Relaxed structures from a DFT study of an O vacancy holding one H in amorphous In-Ga-Zn oxide (In:Ga:Zn = 1:3:6)

They can include metastable forms and reference structures, such as a clean host or a free molecule. Learned potentials proposed many of the starting structures, and made any amorphous part.

A periodic cell (Ga21HIn7O83Zn42, charge -1), relaxed in HSE06:
154
Lattice="12.4301 0 0 0 12.4301 0 0 0 12.4301" pbc="T T T"
Ga 8.147 9.518 0.149
O 0.571 4.317 0.246
Ga 3.639 8.756 0.229
Zn 5.633 11.467 0.256
Zn 3.375 1.473 0.449
Zn 6.205 6.793 0.402
O 3.501 5.169 0.849
Zn 5.154 4.085 0.852
O 5.034 9.77 0.854
O 7.527 11.089 0.931
Zn 11.382 3.424 1.106
Ga 8.83 12.357 1.185
O 4.529 0.214 1.392
Ga 1.971 4.286 1.391
Zn 11.265 8.579 1.377
O 9.366 8.982 1.385
O 11.512 6.55 1.481
Zn 9.576 5.884 1.69
O 2.834 8.159 1.734
O 0.67 9.884 1.723
O 2.522 2.606 1.78
O 10.625 12.085 1.843
O 9.691 3.899 2.052
O 5.66 6.271 2.131
O 7.932 1.141 2.18
Zn 6.026 1.017 2.305
O 5.932 3.032 2.264
Zn 7.978 3.091 2.475
Zn 0.103 11.53 2.649
O 1.713 0.158 2.712
O 12.267 2.815 2.742
Zn 5.132 9.427 2.718
In 3.56 6.458 2.754
O 1.681 5.347 2.874
Ga 1.359 1.893 3.101
Zn 0.172 6.78 3.07
Ga 1.927 9.279 3.059
Zn 3.567 12.199 3.092
O 8.454 6.556 3.232
In 9.011 8.771 3.434
O 6.899 8.957 3.401
Ga 6.466 7.133 3.516
O 11.098 8.247 3.504
O 3.506 10.297 3.583
Zn 10.658 3.247 3.676
Zn 10.215 12.352 3.768
O 1.628 7.696 4.027
O 4.577 7.808 3.998
O 5.025 0.806 4.104
In 5.278 3.156 4.24
O 0.744 10.326 4.29
O 9.783 1.688 4.45
O 7.45 3.647 4.381
O 4.125 4.858 4.397
O 12.098 0.364 4.542
Zn 2.18 4.407 4.534
O 2.21 2.521 4.597
O 9.792 10.618 4.615
O 10.502 4.615 5.042
In 8.471 5.393 5.044
Zn 3.94 9.241 5.204
O 6.625 6.516 5.26
H 8.615 8.317 5.269
In 11.519 9.284 5.251
Zn 8.139 2.126 5.39
Ga 0.871 11.761 5.447
O 7.483 0.308 5.679
Ga 5.697 0.536 5.847
Zn 11.071 1.372 5.854
O 1.004 5.077 5.883
Zn 4.94 5.84 5.932
Zn 1.584 6.949 5.867
Zn 7.134 8.425 5.962
Zn 8.707 11.309 6.121
O 5.423 2.353 6.213
O 2.13 0.272 6.323
Ga 11.814 4.429 6.293
Zn 2.04 2.198 6.466
O 5.381 8.947 6.545
O 0.137 7.971 6.554
O 2.792 9.707 6.772
O 12.313 10.84 6.795
O 12.175 2.619 6.856
O 3.305 6.459 6.869
O 8.56 2.805 7.149
O 8.631 5.921 7.053
O 10.071 0.213 7.172
In 10.378 7.32 7.266
O 7.849 9.996 7.263
O 5.09 11.97 7.285
Zn 3.142 11.534 7.421
O 3.107 3.431 7.56
O 5.604 4.952 7.622
Zn 3.953 8.179 7.604
Zn 1.039 9.346 7.561
Ga 5.009 3.24 7.767
O 11.122 5.133 7.875
Zn 6.004 10.273 7.857
Zn 9.228 4.31 8.13
Ga 8.861 1.333 8.155
Ga 2.853 5.183 8.206
Ga 11.35 11.65 8.157
Zn 7.069 6.022 8.363
Ga 11.888 2.176 8.679
O 1.328 6.141 8.755
O 0.052 0.468 8.945
O 7.602 0.426 9.009
O 6.898 7.834 9.046
In 8.639 9.265 9.031
O 10.447 10.488 9.141
O 10.128 2.264 9.248
Zn 5.188 0.085 9.282
O 5.177 2.191 9.31
Ga 12.31 5.162 9.316
O 10.034 7.776 9.409
O 3.386 8.222 9.366
O 0.747 9.091 9.42
O 3.158 11.889 9.353
O 0.459 3.424 9.533
O 8.316 5.117 9.677
O 5.451 10.097 9.766
O 3.519 4.803 9.885
Ga 1.729 7.629 9.89
Zn 3.446 10.082 9.978
Zn 11.369 9.1 10.148
Zn 1.553 0.112 10.299
Zn 3.53 2.967 10.382
Ga 5.959 8.447 10.51
Zn 7.991 11.982 10.648
O 11.495 5.798 10.748
Zn 9.669 6.381 10.678
O 8.352 10.144 10.852
Ga 6.156 2.007 10.993
O 6.05 0.166 11.13
Zn 9.614 2.128 11.143
O 2.24 1.742 11.209
Zn 0.654 2.845 11.4
O 7.775 2.791 11.352
Ga 7.714 4.654 11.368
Zn 3.539 5.936 11.434
O 1.815 6.951 11.558
O 4.646 7.584 11.614
O 2.575 9.899 11.719
O 0.433 11.763 11.723
O 9.368 0.306 11.878
O 6.059 5.106 11.883
O 7.152 8.143 11.935
O 11.349 2.166 12.049
O 4.743 2.623 11.975
O 11.901 8.893 11.971
O 8.901 5.688 12.309
Zn 0.13 6.297 12.274
Ga 0.84 10.069 12.284
Zn 11.335 0.213 12.372

A periodic cell (Ga21HIn7O83Zn42, charge +1), relaxed in r2SCAN:
154
Lattice="12.4301 0 0 0 12.4301 0 0 0 12.4301" pbc="T T T"
Ga 8.177 9.541 0.077
O 0.567 4.285 0.316
Zn 5.638 11.43 0.296
Zn 6.346 6.791 0.405
Ga 3.67 8.74 0.363
Zn 3.291 1.463 0.52
Zn 5.154 4.02 0.927
O 3.517 5.157 0.939
O 5.063 9.749 1.041
O 7.547 11.071 0.953
Zn 11.316 3.476 1.06
Ga 8.807 12.392 1.184
Zn 11.276 8.534 1.314
O 9.363 8.953 1.33
O 4.513 0.201 1.379
Ga 1.963 4.31 1.465
O 11.464 6.496 1.484
Zn 9.522 5.923 1.683
O 0.667 9.791 1.652
O 2.788 8.061 1.818
O 10.683 12.171 1.787
O 2.554 2.652 1.94
O 9.66 3.95 2.019
O 7.905 1.217 2.132
O 5.776 6.337 2.157
Zn 6.004 1.01 2.327
O 5.77 2.996 2.433
Zn 0.123 11.482 2.439
O 1.68 0.195 2.535
Zn 7.894 3.145 2.566
O 12.105 2.658 2.738
In 3.682 6.391 2.762
O 1.624 5.404 2.942
Zn 5.197 9.407 2.89
Ga 1.901 9.244 3.034
Zn 3.499 12.091 2.993
Zn 0.125 6.746 3.069
Zn 10.859 1.045 3.152
Ga 1.315 1.864 3.198
O 8.48 6.641 3.315
O 11.102 8.285 3.413
In 9.055 8.739 3.362
Ga 6.513 7.111 3.614
O 3.448 10.25 3.601
Zn 10.617 3.65 3.701
O 7.002 8.977 3.836
O 4.594 7.822 4.042
O 4.89 0.674 4.092
In 4.56 2.877 4.167
O 1.314 7.873 4.236
O 0.721 10.517 4.153
O 7.588 3.78 4.365
O 4.063 4.919 4.413
O 9.849 1.98 4.463
O 12.322 0.713 4.569
O 2.343 2.596 4.612
Zn 2.109 4.539 4.626
O 10.664 4.938 5.079
In 11.868 9.148 5.112
O 9.686 10.05 5.113
In 8.499 5.428 5.154
Zn 8.062 2.201 5.331
Zn 3.811 9.243 5.252
O 6.665 6.623 5.405
Ga 0.882 11.856 5.424
O 7.432 0.368 5.583
Ga 5.633 0.523 5.837
H 9.484 9.378 5.806
Zn 11.014 1.408 5.865
Zn 4.959 5.776 5.971
Zn 6.941 8.526 5.956
O 5.277 2.334 6.148
O 1.053 5.071 6.082
Zn 1.529 6.968 6.062
Zn 8.595 11.439 6.207
O 2.174 0.309 6.325
Ga 11.829 4.44 6.402
Zn 1.986 2.216 6.535
O 5.217 9.05 6.6
O 12.396 7.935 6.73
O 12.323 10.858 6.699
O 2.634 9.682 6.795
O 12.177 2.625 6.898
O 3.291 6.456 6.918
O 10.032 0.215 7.114
O 8.483 2.782 7.147
O 8.6 5.811 7.179
O 7.776 9.911 7.159
In 10.285 7.204 7.294
O 5.057 11.978 7.304
Zn 3.11 11.499 7.431
O 3.069 3.414 7.617
O 5.57 4.905 7.643
Zn 3.887 8.181 7.657
Zn 0.929 9.393 7.675
Ga 4.975 3.185 7.761
Zn 5.966 10.306 7.911
O 11.09 5.133 7.959
Ga 8.802 1.315 8.144
Ga 11.321 11.632 8.076
Zn 9.191 4.209 8.246
Ga 2.822 5.168 8.259
Zn 7.014 5.973 8.406
Ga 11.857 2.169 8.722
O 1.296 6.16 8.816
O 7.602 0.234 8.889
O 12.415 0.437 8.948
O 10.456 10.317 8.891
O 6.81 7.804 9.031
In 8.559 9.201 9.005
O 10.065 2.28 9.239
Zn 5.157 0.086 9.298
O 5.163 2.164 9.339
Ga 12.284 5.164 9.402
O 9.992 7.712 9.395
O 3.132 11.876 9.364
O 3.429 8.215 9.451
O 0.773 9.114 9.533
O 0.446 3.415 9.569
O 8.265 5.088 9.743
O 5.456 10.115 9.818
O 3.488 4.792 9.946
Ga 1.756 7.621 9.965
Zn 3.446 10.098 10.042
Zn 11.311 9.07 10.11
Zn 1.53 0.096 10.293
Zn 3.491 2.951 10.416
Ga 5.846 8.402 10.497
Zn 7.971 11.969 10.624
Zn 9.604 6.369 10.721
O 11.405 5.699 10.85
O 8.541 10.17 10.821
O 6.068 0.134 11.146
Ga 6.098 1.984 11.062
Zn 9.568 2.151 11.157
O 2.208 1.71 11.258
Zn 0.648 2.838 11.433
O 7.729 2.768 11.397
Ga 7.636 4.63 11.414
Zn 3.576 5.909 11.502
O 1.811 6.909 11.624
O 4.639 7.566 11.723
O 0.407 11.693 11.672
O 2.631 9.879 11.804
O 9.344 0.306 11.861
O 7.127 8.207 11.872
O 11.875 8.82 11.916
O 11.317 2.171 12.032
O 4.684 2.599 12.033
O 5.979 5.085 11.95
Zn 11.314 0.192 12.229
Ga 0.842 9.984 12.193
Zn 0.117 6.278 12.295
O 8.724 5.797 12.36

A periodic cell (Ga21HIn7O83Zn42, charge +1), relaxed in HSE06:
154
Lattice="12.4301 0 0 0 12.4301 0 0 0 12.4301" pbc="T T T"
Ga 8.172 9.545 0.088
O 0.566 4.285 0.321
Zn 5.638 11.439 0.308
Zn 6.323 6.782 0.4
Ga 3.676 8.743 0.358
Zn 3.304 1.467 0.508
Zn 5.152 4.008 0.924
O 3.526 5.16 0.936
O 7.548 11.081 0.949
O 5.059 9.753 1.04
Zn 11.331 3.451 1.076
Ga 8.809 12.393 1.189
Zn 11.263 8.542 1.306
O 9.357 8.978 1.348
O 4.516 0.207 1.39
Ga 1.972 4.32 1.451
O 11.471 6.516 1.479
Zn 9.533 5.915 1.671
O 0.683 9.796 1.663
O 2.811 8.063 1.819
O 10.68 12.17 1.797
O 2.533 2.652 1.908
O 9.671 3.949 2.019
O 7.902 1.216 2.127
O 5.769 6.359 2.164
Zn 6.001 1.021 2.349
O 5.759 3.001 2.452
Zn 0.132 11.47 2.471
O 1.68 0.193 2.575
Zn 7.906 3.135 2.576
O 12.11 2.647 2.758
In 3.691 6.394 2.761
O 1.642 5.409 2.926
Zn 5.185 9.391 2.884
Ga 1.911 9.237 3.035
Zn 3.505 12.092 3.005
Zn 0.137 6.753 3.057
Zn 10.867 1.033 3.171
Ga 1.329 1.874 3.18
O 8.481 6.639 3.313
O 11.098 8.291 3.415
In 9.058 8.725 3.368
Ga 6.518 7.114 3.616
O 3.448 10.247 3.605
Zn 10.601 3.635 3.708
O 7.011 8.969 3.836
O 4.592 7.821 4.044
O 4.89 0.684 4.111
In 4.574 2.881 4.185
O 1.323 7.867 4.219
O 0.721 10.499 4.177
O 7.609 3.78 4.368
O 4.07 4.913 4.407
O 9.844 1.97 4.467
O 12.291 0.679 4.585
O 2.355 2.594 4.594
Zn 2.118 4.535 4.606
O 10.647 4.928 5.076
In 8.496 5.434 5.147
In 11.863 9.135 5.108
O 9.678 10.045 5.104
Zn 8.07 2.203 5.349
Zn 3.815 9.247 5.257
O 6.666 6.621 5.398
Ga 0.864 11.845 5.439
O 7.428 0.366 5.584
Ga 5.639 0.53 5.848
H 9.491 9.378 5.799
Zn 11.004 1.402 5.874
O 1.035 5.065 6.038
Zn 4.958 5.779 5.966
Zn 6.943 8.531 5.952
Zn 1.519 6.954 6.056
O 5.282 2.34 6.153
Zn 8.595 11.436 6.206
O 2.152 0.309 6.328
Ga 11.818 4.448 6.393
Zn 1.985 2.22 6.519
O 5.219 9.04 6.605
O 12.404 7.938 6.711
O 12.312 10.853 6.715
O 2.642 9.687 6.803
O 12.163 2.635 6.894
O 3.287 6.455 6.914
O 10.029 0.209 7.126
O 8.495 2.769 7.159
O 8.588 5.799 7.165
O 7.776 9.917 7.172
In 10.247 7.227 7.259
O 5.056 11.981 7.304
Zn 3.108 11.513 7.427
O 3.069 3.42 7.61
O 5.557 4.91 7.649
Zn 3.877 8.18 7.658
Zn 0.928 9.385 7.663
Ga 4.971 3.192 7.761
O 11.086 5.142 7.943
Zn 5.961 10.303 7.907
Ga 11.319 11.632 8.087
Ga 8.813 1.311 8.159
Zn 9.188 4.216 8.232
Ga 2.84 5.172 8.26
Zn 7.014 5.978 8.407
Ga 11.855 2.171 8.713
O 1.306 6.147 8.808
O 7.609 0.255 8.911
O 12.414 0.443 8.943
O 10.444 10.35 8.934
In 8.569 9.212 9.002
O 6.831 7.809 9.05
O 10.075 2.268 9.244
Zn 5.128 0.083 9.31
O 5.162 2.168 9.333
Ga 12.283 5.167 9.375
O 9.988 7.724 9.37
O 3.409 8.206 9.446
O 3.125 11.864 9.365
O 0.763 9.097 9.518
O 0.427 3.418 9.566
O 8.263 5.083 9.738
O 5.446 10.105 9.813
O 3.491 4.794 9.945
Ga 1.744 7.613 9.957
Zn 3.439 10.081 10.044
Zn 11.314 9.065 10.105
Zn 1.528 0.105 10.295
Zn 3.506 2.954 10.415
Ga 5.875 8.415 10.508
Zn 7.965 11.963 10.633
Zn 9.61 6.36 10.687
O 11.42 5.724 10.818
O 8.498 10.154 10.82
Ga 6.11 1.982 11.046
O 6.056 0.138 11.143
Zn 9.574 2.133 11.155
O 2.208 1.724 11.251
Zn 0.639 2.845 11.426
O 7.734 2.767 11.382
Ga 7.654 4.627 11.413
Zn 3.565 5.924 11.496
O 1.801 6.904 11.612
O 4.642 7.575 11.708
O 0.419 11.703 11.687
O 2.626 9.869 11.805
O 9.346 0.298 11.87
O 7.118 8.212 11.904
O 11.871 8.855 11.921
O 11.319 2.164 12.041
O 4.7 2.594 12.024
O 6.006 5.071 11.967
Zn 11.316 0.188 12.247
Ga 0.844 9.996 12.207
O 8.752 5.784 12.342
Zn 0.109 6.265 12.285

A periodic cell (Ga21HIn7O83Zn42, charge +1), relaxed in r2SCAN:
154
Lattice="12.4301 0 0 0 12.4301 0 0 0 12.4301" pbc="T T T"
Ga 8.193 9.535 0.032
O 0.584 4.333 0.299
Ga 3.631 8.74 0.323
Zn 5.643 11.413 0.297
Zn 3.384 1.41 0.367
Zn 6.3 6.836 0.387
Zn 5.214 4.046 0.84
O 3.578 5.155 0.867
O 5.065 9.722 0.99
O 7.564 11.023 0.978
Zn 11.41 3.421 1.191
Ga 8.813 12.376 1.163
Zn 11.304 8.563 1.266
O 9.406 8.961 1.282
O 4.483 0.166 1.385
Ga 2.053 4.24 1.366
O 11.553 6.595 1.559
O 2.494 2.512 1.704
Zn 9.53 5.904 1.737
O 0.584 9.862 1.704
O 2.756 8.097 1.792
O 10.608 12.097 1.85
O 9.688 3.937 2.103
O 5.804 6.36 2.145
O 7.909 1.14 2.18
Zn 5.999 0.988 2.284
O 5.88 2.994 2.292
Zn 7.962 3.083 2.562
Zn 0.021 11.545 2.619
In 3.698 6.422 2.742
Zn 5.091 9.428 2.845
O 12.331 2.895 2.869
O 1.828 5.268 2.893
Zn 0.452 6.631 2.899
O 1.646 0.14 3.029
Ga 1.435 1.948 3.147
Ga 1.822 9.256 3.089
Zn 3.539 12.159 3.094
O 8.53 6.742 3.323
In 8.913 9.138 3.261
Ga 6.553 7.181 3.574
O 10.904 8.313 3.593
O 3.391 10.27 3.615
Zn 10.134 0.066 3.743
Zn 10.676 3.328 3.741
H 10.62 7.407 3.798
O 6.935 9.066 3.821
O 4.621 7.85 4.005
O 5 0.726 4.079
O 1.498 7.694 4.1
In 5.027 3.072 4.206
O 0.587 10.317 4.261
O 7.363 3.721 4.394
O 4.181 4.969 4.426
O 9.686 1.811 4.456
O 2.575 2.606 4.502
O 11.957 0.395 4.591
O 9.678 10.693 4.565
Zn 2.238 4.498 4.663
O 10.532 4.783 5.025
In 8.451 5.389 5.09
Zn 3.827 9.24 5.236
Ga 0.875 11.836 5.32
Zn 8.028 2.209 5.418
O 6.699 6.666 5.361
In 11.387 9.438 5.377
O 7.435 0.375 5.688
Ga 5.637 0.497 5.839
Zn 10.961 1.42 5.877
Zn 6.985 8.538 5.949
O 1.003 5.09 5.955
Zn 4.982 5.892 5.977
Zn 1.464 6.993 5.951
Zn 8.633 11.391 6.144
O 2.204 0.252 6.22
O 5.226 2.302 6.207
Ga 11.786 4.459 6.33
Zn 2.541 2.107 6.374
O 12.363 7.981 6.627
O 5.231 9 6.585
O 2.655 9.67 6.778
O 12.33 10.925 6.766
O 11.962 2.681 6.889
O 3.27 6.469 6.87
O 8.64 5.888 7.107
O 7.795 9.923 7.117
O 9.972 0.229 7.175
O 8.374 2.841 7.218
In 10.312 7.261 7.262
O 5.042 11.947 7.288
Zn 3.088 11.484 7.431
O 3.157 3.439 7.603
O 5.665 4.965 7.602
Zn 3.85 8.186 7.642
Zn 0.932 9.381 7.602
Ga 5.08 3.26 7.792
O 11.103 5.218 7.905
Zn 5.952 10.267 7.883
Ga 11.317 11.709 8.122
Ga 8.758 1.346 8.169
Zn 9.219 4.269 8.214
Ga 2.829 5.194 8.215
Zn 7.079 6.046 8.391
Ga 11.825 2.23 8.695
O 1.328 6.193 8.784
O 7.528 0.305 8.943
O 10.462 10.379 8.931
O 12.404 0.512 8.977
O 6.833 7.872 8.995
In 8.581 9.272 8.976
Zn 5.266 0.09 9.262
O 5.227 2.191 9.323
O 10.035 2.313 9.258
O 9.996 7.769 9.343
O 3.131 11.91 9.342
Ga 12.294 5.226 9.351
O 3.451 8.253 9.45
O 0.783 9.121 9.465
O 0.403 3.472 9.563
O 8.322 5.159 9.724
O 5.466 10.155 9.805
O 3.54 4.824 9.884
Ga 1.769 7.655 9.948
Zn 3.443 10.143 10.031
Zn 11.35 9.095 10.081
Zn 1.524 0.143 10.262
Zn 3.523 2.977 10.347
Ga 5.862 8.436 10.471
Zn 7.982 12.014 10.644
Zn 9.65 6.433 10.701
O 11.48 5.866 10.794
O 8.513 10.208 10.799
Ga 6.157 2.01 11.034
O 6.082 0.16 11.192
O 2.227 1.764 11.171
Zn 9.62 2.181 11.184
O 7.776 2.806 11.396
Zn 0.648 2.87 11.416
Ga 7.722 4.672 11.408
Zn 3.598 5.928 11.447
O 1.855 6.948 11.611
O 4.656 7.59 11.694
O 0.446 11.792 11.732
O 7.171 8.181 11.826
O 2.615 9.924 11.795
O 9.367 0.329 11.866
O 6.057 5.133 11.901
O 11.916 8.892 11.89
O 4.721 2.627 11.97
O 11.346 2.197 12.104
Ga 0.842 10.08 12.249
Zn 11.333 0.23 12.347
Zn 0.164 6.289 12.294
O 8.874 5.769 12.358

A periodic cell (Ga21HIn7O83Zn42, charge +1), relaxed in HSE06:
154
Lattice="12.4301 0 0 0 12.4301 0 0 0 12.4301" pbc="T T T"
O 0.647 4.316 0.311
Zn 6.284 6.837 0.339
Zn 5.569 11.386 0.305
Zn 3.471 1.45 0.38
Ga 3.678 8.74 0.363
Zn 5.24 3.922 0.735
O 3.661 5.132 0.884
O 5.104 9.705 1.068
Zn 11.472 3.337 1.153
O 9.319 8.834 1.194
O 7.726 10.929 1.181
Ga 8.848 12.422 1.166
Zn 11.232 8.515 1.317
O 4.522 0.168 1.411
Ga 2.112 4.251 1.389
O 11.558 6.555 1.559
O 2.579 2.54 1.741
Zn 9.63 5.788 1.676
O 0.587 9.79 1.731
O 2.841 8.074 1.838
O 10.617 12.045 1.866
O 9.741 3.824 2.037
O 7.932 1.105 2.234
O 5.845 6.67 2.167
Zn 6.011 0.986 2.334
O 5.937 2.996 2.273
Zn 8.004 3.064 2.526
Zn 0.081 11.498 2.614
O 1.661 0.137 2.831
O 12.345 2.856 2.821
In 3.789 6.395 2.768
O 1.88 5.3 2.891
Zn 0.41 6.55 2.93
Zn 5.047 9.186 2.916
In 8.793 9.787 2.952
Ga 1.442 1.911 3.13
Ga 1.817 9.212 3.09
Zn 3.535 12.132 3.095
O 8.709 6.423 3.331
Ga 6.993 7.118 3.469
O 10.567 8.488 3.468
H 10.073 7.643 3.558
O 3.354 10.247 3.611
Zn 10.261 0.178 3.739
Zn 10.719 3.333 3.714
O 7.042 9.004 3.758
O 5.001 0.727 4.117
O 1.28 7.747 4.099
In 5.206 3.112 4.224
O 4.42 7.784 4.217
O 0.5 10.34 4.289
O 7.403 3.675 4.385
O 4.228 4.912 4.372
O 9.732 1.848 4.508
O 9.62 10.883 4.528
O 12.024 0.493 4.644
O 2.403 2.544 4.575
Zn 2.295 4.441 4.624
O 10.569 4.694 5.078
In 8.505 5.275 5.174
O 6.791 6.68 5.268
Zn 3.725 9.28 5.279
In 11.309 9.314 5.29
Zn 8.044 2.165 5.436
Ga 0.748 11.779 5.446
O 7.398 0.394 5.83
Zn 4.968 6.065 5.825
Ga 5.596 0.538 5.894
Zn 10.976 1.465 5.948
O 1.031 5.09 5.878
Zn 1.477 6.981 5.92
Zn 6.953 8.583 5.863
O 5.37 2.366 6.183
Zn 8.636 11.423 6.157
O 2.048 0.255 6.32
Ga 11.858 4.446 6.338
Zn 2.086 2.178 6.439
O 12.37 7.948 6.611
O 5.221 9.046 6.563
O 3.267 6.496 6.842
O 2.613 9.693 6.843
O 12.185 10.868 6.811
O 12.178 2.653 6.907
O 8.596 2.944 7.129
O 8.666 5.938 7.12
O 7.776 9.964 7.138
In 10.334 7.297 7.247
O 9.95 0.288 7.277
Zn 3.04 11.52 7.435
O 4.994 11.998 7.352
O 3.089 3.464 7.533
O 5.59 5.002 7.527
Zn 3.854 8.195 7.629
Zn 0.861 9.354 7.603
Ga 4.987 3.287 7.721
O 11.164 5.218 7.892
Zn 5.913 10.296 7.864
Ga 8.857 1.535 8.22
Zn 9.304 4.364 8.246
Ga 2.88 5.212 8.194
Ga 11.267 11.699 8.193
Zn 7.032 6.018 8.354
Ga 11.919 2.236 8.728
O 1.351 6.172 8.765
O 12.386 0.494 9.025
O 6.811 7.863 8.957
In 8.561 9.223 8.953
O 10.398 10.429 9.072
O 5.138 2.163 9.231
O 7.605 0.938 9.34
O 10.158 2.461 9.274
Ga 12.338 5.204 9.349
O 10.002 7.773 9.338
Zn 4.931 0.046 9.405
O 3.438 8.185 9.437
O 3.03 11.838 9.384
O 0.777 9.085 9.481
O 0.5 3.474 9.574
O 8.282 5.162 9.711
O 5.371 10.127 9.759
O 3.56 4.821 9.876
Ga 1.758 7.608 9.94
Zn 3.35 10.049 10.035
Zn 11.35 9.092 10.118
Zn 1.487 0.133 10.347
Zn 3.606 2.969 10.357
Ga 5.82 8.427 10.416
Zn 7.974 12.025 10.617
Zn 9.66 6.406 10.676
O 8.344 10.221 10.743
Ga 6.329 1.91 10.783
O 11.489 5.826 10.775
O 6.031 0.057 11.168
O 2.283 1.747 11.194
Zn 9.645 2.186 11.177
Zn 0.72 2.871 11.426
Ga 7.733 4.659 11.408
O 7.819 2.815 11.46
Zn 3.595 5.923 11.455
O 1.842 6.91 11.601
O 4.64 7.601 11.681
O 7.135 8.176 11.749
O 2.616 9.883 11.842
O 0.433 11.71 11.763
O 9.373 0.315 11.877
O 4.883 2.516 11.855
O 6.082 5.132 11.917
O 11.891 8.849 11.934
O 11.404 2.143 12.055
Zn 11.345 0.196 12.343
O 8.893 5.752 12.332
Zn 0.157 6.255 12.291
Ga 0.839 10.004 12.291
Ga 8.165 9.499 12.397

A periodic cell (Ga21HIn7O83Zn42, charge +1), relaxed in r2SCAN:
154
Lattice="12.4301 0 0 0 12.4301 0 0 0 12.4301" pbc="T T T"
Ga 8.19 9.536 0.058
O 0.581 4.321 0.263
Ga 3.675 8.779 0.312
Zn 5.665 11.46 0.282
Zn 3.394 1.51 0.433
Zn 6.275 6.868 0.418
Zn 5.212 4.129 0.908
O 3.548 5.212 0.865
O 7.57 11.064 0.94
O 5.092 9.765 0.954
Zn 11.417 3.45 1.195
O 9.436 8.916 1.217
Ga 8.817 12.399 1.203
Zn 11.349 8.607 1.337
O 4.501 0.215 1.351
Ga 2.001 4.345 1.392
O 11.528 6.586 1.501
Zn 9.606 5.9 1.711
O 0.657 9.912 1.731
O 2.59 2.665 1.821
O 2.785 8.146 1.773
O 10.595 12.1 1.908
O 9.699 3.927 2.076
Zn 5.99 1.077 2.245
O 7.894 1.204 2.161
O 5.764 6.343 2.152
O 5.82 3.061 2.397
Zn 7.921 3.155 2.588
Zn 0.064 11.606 2.606
In 3.651 6.46 2.746
O 1.689 0.213 2.82
Zn 5.234 9.506 2.83
O 12.316 2.937 2.889
O 1.687 5.426 2.868
Zn 3.549 12.137 3.027
Ga 1.407 1.976 3.122
Zn 0.202 6.812 3.065
Ga 1.929 9.294 3.088
O 8.509 6.689 3.226
In 9.031 8.811 3.233
O 11.066 8.3 3.513
Ga 6.479 7.189 3.623
O 7.003 9.002 3.553
O 3.505 10.286 3.617
Zn 10.596 3.242 3.717
Zn 10.105 12.397 3.837
O 4.967 0.758 4.029
O 4.628 7.852 4.003
In 4.654 2.928 4.187
O 1.506 7.787 4.152
O 0.754 10.42 4.239
O 7.601 3.865 4.375
O 4.046 4.929 4.387
O 9.674 1.732 4.521
O 9.583 10.565 4.541
O 11.99 0.383 4.557
O 2.409 2.621 4.593
Zn 2.083 4.548 4.571
In 8.602 5.555 5.027
H 6.225 11.107 5.011
O 10.5 4.595 5.132
In 11.494 9.498 5.114
Zn 4.007 9.267 5.253
O 6.639 6.492 5.35
Ga 0.879 11.861 5.388
Zn 8.028 2.397 5.45
Zn 7.862 10.931 5.465
Ga 5.712 0.369 5.738
Zn 11.023 1.441 5.875
O 0.93 5.166 5.938
Zn 4.91 5.796 5.926
Zn 1.466 7.036 5.942
O 7.593 0.481 5.986
O 5.364 2.254 6.118
O 2.124 0.32 6.316
Ga 11.802 4.383 6.365
Zn 2.009 2.232 6.501
O 8.95 7.048 6.494
O 12.184 8.041 6.545
Zn 7.128 7.971 6.604
O 5.308 8.819 6.65
O 12.258 10.878 6.699
O 2.685 9.694 6.753
O 12.268 2.617 6.876
O 3.231 6.45 6.862
O 7.793 9.82 7.116
O 10.182 0.491 7.345
O 5.039 11.959 7.277
O 8.253 2.741 7.372
Zn 3.104 11.543 7.434
Zn 0.943 9.418 7.53
O 3.119 3.422 7.556
O 5.584 4.879 7.604
In 10.647 7.139 7.603
Zn 3.833 8.161 7.645
Ga 8.398 0.919 7.681
Ga 5.026 3.126 7.7
Zn 5.947 10.28 7.779
O 11.046 5.075 7.959
Ga 11.334 11.719 8.112
Ga 2.822 5.165 8.206
Zn 9.195 3.863 8.565
Ga 11.9 2.136 8.715
Zn 6.751 5.841 8.707
O 1.258 6.116 8.729
O 10.482 10.384 8.906
O 7.481 12.394 8.889
O 0.093 0.433 8.975
O 6.821 7.739 8.955
In 8.58 9.416 8.976
Zn 5.312 0.039 9.264
O 5.218 2.168 9.309
O 0.615 8.97 9.32
O 10.271 2.53 9.422
Ga 12.324 5.058 9.409
O 9.945 7.848 9.412
O 3.34 8.224 9.424
O 3.177 11.876 9.365
O 0.576 3.373 9.551
O 8.29 5.166 9.665
O 5.492 10.085 9.744
O 3.546 4.844 9.879
Ga 1.669 7.604 9.9
Zn 3.476 10.091 9.997
Zn 11.311 9.226 10.196
Zn 1.597 0.119 10.312
Zn 3.542 2.998 10.364
Ga 5.904 8.413 10.454
O 11.475 5.869 10.735
Zn 9.649 6.476 10.726
Zn 8.023 12.053 10.686
O 8.564 10.222 10.836
Ga 6.148 2.043 11.03
O 6.118 0.196 11.182
O 2.285 1.752 11.222
Zn 9.691 2.16 11.207
O 7.807 2.803 11.311
Zn 0.672 2.802 11.446
Ga 7.753 4.653 11.43
Zn 3.543 5.962 11.444
O 1.794 6.919 11.562
O 4.657 7.601 11.662
O 0.457 11.783 11.741
O 7.196 8.162 11.806
O 2.627 9.911 11.755
O 9.393 0.339 11.899
O 6.098 5.154 11.905
O 11.959 8.915 11.93
O 4.755 2.698 11.997
O 11.41 2.147 12.183
O 8.938 5.719 12.322
Zn 0.123 6.29 12.293
Ga 0.891 10.095 12.299
Zn 11.356 0.201 12.418
